Relaxed structures: Cmcm Zr3AlN(001) on P-6m2 MoC(10-10)

5 cells of Zr3AlN(001) on 12 of MoC(10-10), with [5-10] along [2-429]; the film is strained by +0.9% and +0.7% in the plane and −0.7% along its normal. The learned potential PET-MAD placed the film on the substrate, for up to three pairs of terminations. DFT then relaxed up to 6 Å on each side of the interface, with the rest of the substrate held and the rest of the film rigid, and the same atoms of each slab alone.

The interface (15 Al, 60 C, 60 Mo, 15 N and 45 Zr atoms), relaxed in r2SCAN+rVV10:
195
Lattice="8.459 5.8175 0 -8.459 5.8175 0 0 0 38.4" pbc="T T F"
Mo -2.82 2.904 7.066
Mo -0.001 2.904 7.066
Mo 2.819 2.904 7.066
Mo -5.64 5.813 7.066
Mo -2.82 5.813 7.066
Mo -0.001 5.813 7.066
Mo 2.819 5.813 7.066
Mo 5.639 5.813 7.066
Mo -2.82 8.722 7.066
Mo -0.001 8.722 7.066
Mo 2.819 8.722 7.066
Mo -0.001 11.63 7.066
C -1.412 1.449 7.766
C 1.408 1.449 7.766
C -4.232 4.358 7.766
C -1.412 4.358 7.766
C 1.408 4.358 7.766
C 4.228 4.358 7.766
C -4.232 7.267 7.766
C -1.412 7.267 7.766
C 1.408 7.267 7.766
C 4.228 7.267 7.766
C -1.412 10.175 7.766
C 1.408 10.175 7.766
Mo -0.001 1.454 9.491
Mo -5.64 4.363 9.491
Mo -2.82 4.363 9.491
Mo -0.001 4.363 9.491
Mo 2.819 4.363 9.491
Mo 5.638 4.363 9.491
Mo -5.64 7.271 9.491
Mo -2.82 7.271 9.491
Mo -0.001 7.271 9.491
Mo 2.819 7.271 9.491
Mo 5.638 7.271 9.491
Mo -0.001 10.18 9.491
C -1.414 2.909 10.334
C 1.406 2.909 10.334
C 4.225 2.909 10.334
C -7.053 5.817 10.334
C -4.234 5.817 10.334
C -1.414 5.817 10.334
C 1.405 5.817 10.334
C 4.225 5.817 10.334
C 7.045 5.817 10.334
C -1.414 8.726 10.334
C 1.406 8.726 10.334
C 4.225 8.726 10.334
Mo 0 0 12.01
Mo -2.82 2.909 12.01
Mo 0 2.909 12.01
Mo 2.82 2.909 12.01
Mo -5.639 5.817 12.01
Mo -2.82 5.817 12.01
Mo 0 5.817 12.01
Mo 2.82 5.817 12.01
Mo 5.639 5.817 12.01
Mo -2.82 8.726 12.01
Mo 0 8.726 12.01
Mo 2.82 8.726 12.01
C -1.41 1.454 12.849
C 1.41 1.454 12.849
C -4.229 4.363 12.849
C -1.41 4.363 12.849
C 1.41 4.363 12.849
C 4.229 4.363 12.849
C -4.229 7.272 12.849
C -1.41 7.272 12.849
C 1.41 7.272 12.849
C 4.23 7.272 12.849
C -1.41 10.181 12.849
C 1.41 10.181 12.849
Mo 0.001 1.457 14.509
Mo -5.639 4.371 14.521
Mo -2.819 4.371 14.521
Mo 0.005 4.363 14.514
Mo 2.824 4.356 14.547
Mo 5.636 4.356 14.547
Mo -5.636 7.28 14.542
Mo -2.821 7.28 14.543
Mo 0 7.274 14.509
Mo 2.822 7.266 14.517
Mo 5.638 7.266 14.517
Mo -0.004 10.18 14.514
C -1.413 2.908 15.331
C -7.051 5.83 15.34
C -1.407 5.83 15.341
C 1.423 5.815 15.343
C 7.037 5.815 15.344
C 1.414 8.725 15.331
C 4.23 8.723 15.338
C 1.428 2.907 15.38
C -4.229 5.837 15.376
C 4.23 5.802 15.381
C -4.229 8.723 15.425
C -1.427 8.724 15.382
Mo -0.01 0.014 16.985
Mo -2.818 2.911 16.994
Mo -0.015 2.9 17.01
Mo 0.012 5.832 16.985
Mo 0.017 8.718 17.012
Mo 2.819 8.729 16.994
Mo 2.799 2.883 17.137
Mo -5.656 5.82 17.066
Mo -2.803 5.821 17.068
Mo 2.815 5.853 17.064
Mo 5.645 5.853 17.066
Mo -2.799 8.7 17.14
C -4.229 4.353 17.606
C -1.386 4.356 17.599
C 1.388 10.174 17.601
C -1.392 1.484 17.71
C 1.393 7.3 17.711
C 4.23 7.305 17.733
C 1.348 4.414 17.83
C -1.346 10.234 17.838
C 1.357 1.387 17.926
C -1.355 7.204 17.933
C 4.228 4.422 17.991
C -4.23 7.154 18.099
Zr 2.588 4.398 19.695
Zr 5.859 4.396 19.697
Zr -4.238 4.536 19.712
Zr -0.779 4.464 19.663
Zr 0.761 10.281 19.662
Zr -0.767 1.533 19.874
Zr -5.869 7.347 19.916
Zr -2.597 7.344 19.919
Zr 0.757 7.353 19.873
Zr 4.224 7.362 19.952
N -2.594 3.055 20.21
N 2.581 8.871 20.21
N 0.849 3.012 20.318
N -0.864 8.828 20.321
N 4.224 2.996 20.404
Al -7.574 5.964 22.189
Al -4.234 5.973 22.238
Al -0.895 5.964 22.191
Al 2.492 5.962 22.18
Al 5.955 5.962 22.18
Zr -2.533 3.444 22.306
Zr 0.809 3.482 22.336
Zr -0.821 9.301 22.337
Zr 2.521 9.261 22.306
Zr 4.223 3.52 22.375
Zr -0.851 1.527 24.166
Zr 0.841 7.345 24.166
Zr 4.225 7.344 24.158
Zr -5.929 7.352 24.189
Zr -2.54 7.352 24.189
N -2.543 2.991 24.569
N 0.841 2.991 24.569
N 4.225 2.991 24.569
N -0.851 8.809 24.569
N 2.533 8.809 24.569
Zr -4.237 4.462 24.959
Zr -0.853 4.462 24.959
Zr 2.53 4.462 24.959
Zr 5.914 4.462 24.959
Zr 0.839 10.279 24.959
Zr -2.542 2.44 26.795
Zr 0.842 2.44 26.795
Al -5.925 5.939 26.776
Al -2.541 5.939 26.776
Al 0.842 5.939 26.776
Al 4.226 5.939 26.776
Al 7.61 5.939 26.776
Zr -4.234 8.258 26.795
Zr -0.85 8.258 26.795
Zr 2.534 8.258 26.795
Zr -4.237 4.467 28.623
Zr -0.853 4.467 28.623
Zr 2.53 4.467 28.623
Zr 5.914 4.467 28.623
Zr 0.838 10.285 28.623
N -2.545 3.007 28.989
N 0.839 3.007 28.989
N 4.223 3.007 28.989
N -0.853 8.825 28.989
N 2.531 8.825 28.989
Zr -0.849 1.503 29.401
Zr -5.925 7.321 29.401
Zr -2.541 7.321 29.401
Zr 0.842 7.321 29.401
Zr 4.226 7.321 29.401
Zr -2.548 3.497 31.116
Zr 0.835 3.497 31.116
Zr 4.219 3.497 31.116
Zr -0.856 9.314 31.116
Zr 2.527 9.314 31.116
Al -7.623 5.901 31.317
Al -4.24 5.901 31.317
Al -0.856 5.901 31.317
Al 2.527 5.901 31.317
Al 5.911 5.901 31.317

The strained slab of Cmcm Zr3AlN(001) alone (15 Al, 15 N and 45 Zr atoms), relaxed in r2SCAN+rVV10:
75
Lattice="8.459 5.8175 0 -8.459 5.8175 0 0 0 25.6" pbc="T T F"
Zr -4.236 4.492 7.034
Zr -0.852 4.493 7.034
Zr 2.532 4.493 7.034
Zr 5.916 4.493 7.034
Zr 0.84 10.311 7.034
N -2.543 3.08 7.27
N 0.84 3.08 7.27
N 4.224 3.08 7.27
N -0.852 8.897 7.27
N 2.532 8.898 7.27
Zr -0.852 1.606 7.731
Zr -5.927 7.424 7.731
Zr -2.543 7.424 7.731
Zr 0.84 7.424 7.731
Zr 4.224 7.424 7.732
Al -7.619 5.909 9.547
Al -4.235 5.909 9.546
Al -0.851 5.909 9.546
Al 2.532 5.908 9.547
Al 5.916 5.908 9.547
Zr -2.543 3.557 9.582
Zr 0.84 3.556 9.582
Zr 4.224 3.557 9.582
Zr -0.851 9.374 9.582
Zr 2.532 9.374 9.582
Zr -0.851 1.531 11.411
Zr -5.926 7.348 11.411
Zr -2.542 7.348 11.411
Zr 0.841 7.348 11.411
Zr 4.225 7.348 11.411
N -2.542 3 11.801
N 0.841 3 11.801
N 4.225 3 11.801
N -0.85 8.818 11.801
N 2.533 8.818 11.801
Zr -4.237 4.471 12.19
Zr -0.853 4.471 12.19
Zr 2.531 4.471 12.19
Zr 5.914 4.471 12.19
Zr 0.839 10.288 12.19
Zr -2.541 2.449 14.027
Zr 0.842 2.449 14.027
Al -5.924 5.948 14.008
Al -2.541 5.948 14.008
Al 0.843 5.948 14.008
Al 4.226 5.948 14.008
Al 7.61 5.948 14.008
Zr -4.233 8.267 14.027
Zr -0.85 8.267 14.027
Zr 2.534 8.266 14.027
Zr -4.237 4.476 15.854
Zr -0.853 4.476 15.854
Zr 2.531 4.476 15.854
Zr 5.914 4.476 15.854
Zr 0.839 10.294 15.854
N -2.544 3.016 16.221
N 0.839 3.016 16.221
N 4.223 3.016 16.221
N -0.852 8.833 16.221
N 2.531 8.834 16.221
Zr -0.849 1.512 16.633
Zr -5.924 7.33 16.633
Zr -2.541 7.33 16.633
Zr 0.843 7.33 16.633
Zr 4.226 7.33 16.633
Zr -2.548 3.505 18.348
Zr 0.836 3.506 18.348
Zr 4.219 3.506 18.348
Zr -0.856 9.323 18.348
Zr 2.528 9.323 18.348
Al -7.623 5.909 18.548
Al -4.239 5.909 18.548
Al -0.856 5.909 18.548
Al 2.528 5.91 18.548
Al 5.911 5.909 18.548

The interface (15 Al, 60 C, 60 Mo, 15 N and 45 Zr atoms), relaxed in r2SCAN+rVV10:
195
Lattice="8.459 5.8175 0 -8.459 5.8175 0 0 0 38.4" pbc="T T F"
Mo -2.82 2.904 7.151
Mo -0.001 2.904 7.151
Mo 2.819 2.904 7.151
Mo -5.64 5.813 7.151
Mo -2.82 5.813 7.151
Mo -0.001 5.813 7.151
Mo 2.819 5.813 7.151
Mo 5.639 5.813 7.151
Mo -2.82 8.722 7.151
Mo -0.001 8.722 7.151
Mo 2.819 8.722 7.151
Mo -0.001 11.63 7.151
C -1.412 1.449 7.851
C 1.408 1.449 7.851
C -4.232 4.358 7.851
C -1.412 4.358 7.851
C 1.408 4.358 7.851
C 4.228 4.358 7.851
C -4.232 7.267 7.851
C -1.412 7.267 7.851
C 1.408 7.267 7.851
C 4.228 7.267 7.851
C -1.412 10.175 7.851
C 1.408 10.175 7.851
Mo -0.001 1.454 9.575
Mo -5.64 4.363 9.575
Mo -2.82 4.363 9.575
Mo -0.001 4.363 9.575
Mo 2.819 4.363 9.575
Mo 5.638 4.363 9.575
Mo -5.64 7.271 9.575
Mo -2.82 7.271 9.575
Mo -0.001 7.271 9.575
Mo 2.819 7.271 9.575
Mo 5.638 7.271 9.575
Mo -0.001 10.18 9.575
C -1.414 2.909 10.419
C 1.406 2.909 10.419
C 4.225 2.909 10.419
C -7.053 5.817 10.419
C -4.234 5.817 10.419
C -1.414 5.817 10.419
C 1.405 5.817 10.419
C 4.225 5.817 10.419
C 7.045 5.817 10.419
C -1.414 8.726 10.419
C 1.406 8.726 10.419
C 4.225 8.726 10.419
Mo 0 0 12.095
Mo -2.82 2.909 12.095
Mo 0 2.909 12.095
Mo 2.82 2.909 12.095
Mo -5.639 5.817 12.095
Mo -2.82 5.817 12.095
Mo 0 5.817 12.095
Mo 2.82 5.817 12.095
Mo 5.639 5.817 12.095
Mo -2.82 8.726 12.095
Mo 0 8.726 12.095
Mo 2.82 8.726 12.095
C -1.41 1.454 12.934
C 1.41 1.454 12.934
C -4.229 4.363 12.934
C -1.41 4.363 12.934
C 1.41 4.363 12.934
C 4.229 4.363 12.934
C -4.229 7.272 12.934
C -1.41 7.272 12.934
C 1.41 7.272 12.934
C 4.23 7.272 12.934
C -1.41 10.181 12.934
C 1.41 10.181 12.934
Mo -0.001 1.459 14.607
Mo -5.638 4.366 14.592
Mo -2.818 4.368 14.594
Mo 0.003 4.37 14.618
Mo 2.821 4.37 14.64
Mo 5.639 4.37 14.617
Mo -5.639 7.285 14.615
Mo -2.817 7.276 14.607
Mo 0.004 7.262 14.61
Mo 2.82 7.258 14.622
Mo 5.637 7.263 14.61
Mo 0.001 10.185 14.594
C -1.412 2.908 15.417
C -7.048 5.822 15.425
C -4.23 5.823 15.425
C 7.047 5.816 15.45
C -1.406 8.725 15.416
C 1.418 8.716 15.416
C 4.224 8.716 15.416
C 1.409 2.923 15.459
C 4.232 2.922 15.458
C -1.406 5.816 15.451
C 1.417 5.816 15.503
C 4.224 5.816 15.501
Mo -2.837 2.924 17.052
Mo -0.025 2.906 17.112
Mo -8.442 5.823 17.102
Mo -5.639 5.828 17.079
Mo -2.836 5.823 17.103
Mo -2.792 8.724 17.11
Mo 0.018 8.742 17.051
Mo 2.82 8.751 17.072
Mo 2.821 2.908 17.159
Mo -0.022 5.829 17.173
Mo 2.821 5.823 17.216
Mo 5.663 5.829 17.17
C -1.394 1.447 17.809
C 1.413 1.441 17.759
C -4.241 4.376 17.758
C -4.231 7.259 17.759
C -1.424 7.266 17.814
C 1.423 10.194 17.758
C -1.459 4.332 17.872
C -1.358 10.15 17.866
C 1.369 7.318 18
C 4.275 7.317 17.994
C 1.35 4.302 18.135
C 4.294 4.303 18.129
Al 2.828 4.432 19.613
Al -0.374 4.453 19.588
Al 6.032 4.454 19.589
Al -4.106 4.5 19.733
Al 1.313 10.321 19.733
Zr -2.272 1.943 19.781
Zr 1.173 1.98 19.829
Zr 2.831 7.528 19.769
Zr -3.969 7.796 19.828
Zr -0.525 7.758 19.781
Zr -2.237 5.803 21.68
Zr 7.9 5.804 21.68
Zr 1.14 5.778 21.752
Zr 4.524 5.779 21.751
Zr -5.627 5.865 21.769
N -0.551 7.282 22.044
N 6.214 7.282 22.045
N 1.127 1.466 22.097
N -3.922 7.283 22.096
N 2.832 7.271 22.063
Zr -3.935 2.925 22.318
Zr -0.552 2.935 22.349
Zr 1.14 8.742 22.319
Zr -2.243 8.752 22.347
Zr 2.832 2.953 22.408
Al -2.247 4.4 24.244
Al -0.549 10.216 24.244
Zr 1.127 0.93 24.292
Al -5.627 4.378 24.256
Al 1.12 4.407 24.282
Al 4.544 4.407 24.281
Zr -3.922 6.748 24.292
Zr -0.556 6.761 24.275
Zr 2.833 6.754 24.28
Zr 6.221 6.761 24.275
Zr -3.937 2.94 26.113
Zr -0.553 2.94 26.113
Zr 2.831 2.94 26.113
Zr -2.245 8.758 26.113
Zr 1.139 8.758 26.113
N 1.142 1.473 26.505
N -3.934 7.29 26.505
N -0.55 7.29 26.505
N 2.833 7.29 26.505
N 6.217 7.29 26.505
Zr -5.624 5.821 26.905
Zr -2.241 5.821 26.905
Zr 1.143 5.821 26.905
Zr 4.527 5.821 26.905
Zr 7.91 5.821 26.905
Zr -2.243 2.04 28.707
Zr 1.141 2.04 28.707
Zr -3.934 7.858 28.707
Zr -0.551 7.858 28.707
Zr 2.833 7.858 28.707
Al -3.935 4.372 28.765
Al -0.551 4.372 28.765
Al 2.833 4.372 28.765
Al 6.216 4.372 28.765
Al 1.141 10.19 28.765
Zr -5.625 5.888 30.563
Zr -2.241 5.888 30.563
Zr 1.142 5.888 30.563
Zr 4.526 5.888 30.563
Zr 7.909 5.888 30.563
N -2.25 1.57 31.02
N 1.134 1.57 31.02
N -3.942 7.388 31.02
N -0.558 7.388 31.02
N 2.825 7.388 31.02
Zr -3.941 2.953 31.25
Zr -0.558 2.953 31.25
Zr 2.826 2.953 31.25
Zr -2.249 8.77 31.25
Zr 1.134 8.77 31.25

The strained slab of Cmcm Zr3AlN(001) alone (15 Al, 15 N and 45 Zr atoms), relaxed in r2SCAN+rVV10:
75
Lattice="8.459 5.8175 0 -8.459 5.8175 0 0 0 25.6" pbc="T T F"
Al -3.929 4.336 7.047
Al -0.54 4.336 7.047
Al 2.836 4.337 7.046
Al 6.226 4.336 7.047
Al 1.148 10.154 7.046
Zr -2.234 1.948 7.231
Zr 1.149 1.946 7.231
Zr -3.928 7.766 7.231
Zr -0.542 7.765 7.231
Zr 2.839 7.765 7.231
Zr -5.618 5.803 8.949
Zr -2.235 5.802 8.948
Zr 1.149 5.803 8.949
Zr 4.532 5.802 8.948
Zr 7.916 5.803 8.949
N 1.149 1.491 9.369
N -3.926 7.308 9.369
N -0.543 7.308 9.369
N 2.841 7.308 9.369
N 6.224 7.308 9.369
Zr -3.926 2.948 9.743
Zr -0.543 2.948 9.743
Zr 2.841 2.948 9.743
Zr -2.235 8.766 9.743
Zr 1.149 8.766 9.743
Zr 1.149 0.953 11.578
Al -5.618 4.448 11.572
Al -2.235 4.448 11.572
Al 1.149 4.448 11.572
Al 4.533 4.448 11.572
Zr -3.926 6.77 11.577
Zr -0.543 6.77 11.578
Zr 2.841 6.77 11.578
Zr 6.225 6.77 11.577
Al -0.543 10.266 11.572
Zr -3.927 2.953 13.408
Zr -0.543 2.953 13.408
Zr 2.84 2.953 13.408
Zr -2.235 8.771 13.408
Zr 1.148 8.771 13.408
N 1.151 1.486 13.799
N -3.924 7.303 13.799
N -0.541 7.303 13.799
N 2.843 7.303 13.799
N 6.226 7.303 13.799
Zr -5.615 5.834 14.2
Zr -2.231 5.834 14.2
Zr 1.153 5.834 14.2
Zr 4.536 5.834 14.2
Zr 7.92 5.834 14.2
Zr -2.233 2.054 16.001
Zr 1.15 2.054 16.001
Zr -3.925 7.871 16.001
Zr -0.541 7.871 16.001
Zr 2.842 7.871 16.001
Al -3.925 4.385 16.059
Al -0.542 4.385 16.059
Al 2.842 4.385 16.059
Al 6.226 4.385 16.059
Al 1.15 10.203 16.059
Zr -5.616 5.901 17.858
Zr -2.232 5.901 17.858
Zr 1.152 5.901 17.858
Zr 4.535 5.902 17.858
Zr 7.919 5.901 17.858
N -2.241 1.583 18.314
N 1.143 1.583 18.314
N -3.932 7.401 18.314
N -0.549 7.401 18.314
N 2.835 7.401 18.314
Zr -3.932 2.966 18.544
Zr -0.548 2.966 18.544
Zr 2.835 2.966 18.544
Zr -2.24 8.783 18.544
Zr 1.144 8.783 18.544
